Relaxed surfaces of LiTiP2O7 (P21)

Miller indices refer to the conventional cell with roughly a = 4.9 Å, b = 8.3 Å, c = 7.0 Å, beta = 108.9°. A slab's termination, or an adsorbate's site, needn't be the most stable one. Unless it was free, the lattice is the bulk crystal's, which may come from another functional.

A (001) slab (4 Li, 28 O, 8 P and 4 Ti atoms), relaxed in r2SCAN+U:
44
Lattice="4.9104 0 0 0 8.2284 0 0 0 26.9163" pbc="T T F"
P 1.948 4.688 7.202
O 2.928 3.499 7.45
O 0.06 1.468 7.802
O 0.655 4.312 8.009
Ti 4.393 2.87 8.488
O 2.616 5.925 8.455
Li 4.133 0.034 8.706
O 3.025 1.477 9.503
P 2.948 5.623 9.924
O 0.814 2.624 10.223
O 3.594 4.277 10.152
O 1.092 0.148 10.391
P 1.819 1.517 10.383
O 3.913 6.772 10.371
O 1.647 5.74 10.789
Li 0.38 4.212 11.067
Ti 0.472 7.07 11.608
O 2.352 1.689 11.906
O 4.223 0.103 12.603
O 4.799 5.425 12.662
P 2.829 0.587 12.936
O 1.839 7.651 12.883
P 4.747 4.703 14.001
O 0.82 3.535 14.061
O 2.787 1.311 14.277
O 3.346 4.225 14.322
O 0.299 5.802 15.04
Ti 2.203 2.959 15.323
Li 2.295 0.112 15.881
O 1.031 1.629 16.147
O 1.585 4.262 16.547
O 3.673 2.666 16.557
P 0.866 5.636 16.551
O 1.882 6.733 16.691
O 3.995 0.174 16.792
P 4.64 1.52 17.012
O 4.583 5.614 17.45
Li 3.459 4.164 18.218
Ti 3.193 6.997 18.448
O 0.053 1.831 18.482
O 2.003 0.204 18.908
O 2.608 5.591 19.12
O 4.641 7.64 19.502
P 0.724 0.592 19.734

A (001) slab with H2O added as an adsorbate (2 H, 4 Li, 29 O, 8 P and 4 Ti atoms), relaxed in r2SCAN+U with the first 15 atoms held:
47
Lattice="4.9104 0 0 0 8.2284 0 0 0 26.9163" pbc="T T F"
P 1.958 4.717 5.944
O 2.994 3.568 6.143
O 0.024 1.465 6.529
O 0.714 4.287 6.797
Ti 4.395 2.874 7.235
O 2.641 5.977 7.194
Li 3.9 0.043 7.25
O 2.963 1.51 8.186
P 2.934 5.635 8.669
O 3.577 4.283 8.87
O 0.762 2.595 8.994
O 1.111 0.126 9.135
P 1.796 1.511 9.121
O 3.888 6.773 9.154
O 1.62 5.723 9.511
Li 0.359 4.21 9.819
Ti 0.467 7.074 10.349
O 2.389 1.686 10.615
O 4.26 0.126 11.345
O 4.819 5.451 11.447
O 1.877 7.638 11.604
P 2.849 0.586 11.659
O 0.806 3.535 12.822
P 4.745 4.71 12.776
O 2.793 1.31 12.994
O 3.327 4.249 13.061
O 0.267 5.79 13.859
Ti 2.229 2.961 14.066
Li 2.337 0.063 14.582
O 1.082 1.571 14.874
O 3.725 2.615 15.192
O 1.544 4.2 15.304
P 0.911 5.605 15.333
O 1.989 6.655 15.427
O 4.038 0.139 15.532
P 4.674 1.5 15.692
O 4.703 5.67 16.327
O 0.062 1.846 17.177
Ti 3.23 7.039 17.185
O 1.972 0.2 17.544
Li 4.179 4.427 17.778
O 2.718 5.674 18.029
O 4.601 7.776 18.285
P 0.74 0.704 18.385
H 1.439 4.804 18.792
O 0.65 4.266 19.032
H 0.973 3.435 19.394

A (001) slab with NH3 added as an adsorbate (3 H, 4 Li, 1 N, 28 O, 8 P and 4 Ti atoms), relaxed in r2SCAN+U with the first 15 atoms held:
48
Lattice="4.9104 0 0 0 8.2284 0 0 0 26.9163" pbc="T T F"
P 1.958 4.717 5.944
O 2.994 3.568 6.143
O 0.024 1.465 6.529
O 0.714 4.287 6.797
Ti 4.395 2.874 7.235
O 2.641 5.977 7.194
Li 3.9 0.043 7.25
O 2.963 1.51 8.186
P 2.934 5.635 8.669
O 3.577 4.283 8.87
O 0.762 2.595 8.994
O 1.111 0.126 9.135
P 1.796 1.511 9.121
O 3.888 6.773 9.154
O 1.62 5.723 9.511
Li 0.357 4.21 9.819
Ti 0.467 7.073 10.349
O 2.389 1.686 10.616
O 4.257 0.125 11.349
O 4.816 5.444 11.439
O 1.874 7.639 11.607
P 2.847 0.587 11.662
O 0.807 3.531 12.818
P 4.745 4.706 12.77
O 2.789 1.312 12.996
O 3.328 4.244 13.061
O 0.268 5.791 13.845
Ti 2.227 2.963 14.07
Li 2.331 0.067 14.578
O 1.078 1.578 14.883
O 3.719 2.62 15.207
O 1.543 4.208 15.3
P 0.895 5.607 15.328
O 1.959 6.669 15.43
O 4.031 0.143 15.53
P 4.669 1.5 15.699
O 4.672 5.654 16.305
O 0.056 1.84 17.188
Ti 3.216 7.03 17.177
O 1.972 0.205 17.561
Li 4.076 4.371 17.714
O 2.685 5.674 18.006
O 4.602 7.75 18.285
P 0.73 0.688 18.395
H 1.227 4.796 18.994
N 0.388 4.295 19.296
H 0.682 3.39 19.644
H 0.011 4.811 20.083

A (001) slab (4 Li, 28 O, 8 P and 4 Ti atoms), relaxed in r2SCAN+U with the first 15 atoms held:
44
Lattice="4.9104 0 0 0 8.2284 0 0 0 26.9163" pbc="T T F"
P 1.958 4.717 5.944
O 2.994 3.568 6.143
O 0.024 1.465 6.529
O 0.714 4.287 6.797
Ti 4.395 2.874 7.235
O 2.641 5.977 7.194
Li 3.9 0.043 7.25
O 2.963 1.51 8.186
P 2.934 5.635 8.669
O 3.577 4.283 8.87
O 0.762 2.595 8.994
O 1.111 0.126 9.135
P 1.796 1.511 9.121
O 3.888 6.773 9.154
O 1.62 5.723 9.511
Li 0.357 4.212 9.811
Ti 0.466 7.072 10.349
O 2.388 1.684 10.618
O 4.253 0.121 11.356
O 4.81 5.429 11.416
O 1.868 7.639 11.608
P 2.843 0.584 11.666
O 0.803 3.525 12.81
P 4.739 4.699 12.75
O 2.779 1.31 13.003
O 3.326 4.236 13.048
O 0.273 5.794 13.808
Ti 2.212 2.959 14.065
Li 2.324 0.1 14.605
O 1.061 1.611 14.908
O 3.704 2.663 15.249
O 1.564 4.239 15.281
P 0.885 5.626 15.297
O 1.925 6.705 15.413
O 4.012 0.176 15.551
P 4.655 1.528 15.745
O 4.639 5.636 16.247
O 0.03 1.878 17.221
Li 3.727 4.168 17.203
Ti 3.192 6.993 17.181
O 1.944 0.167 17.607
O 2.659 5.581 17.891
O 4.574 7.706 18.287
P 0.714 0.614 18.47
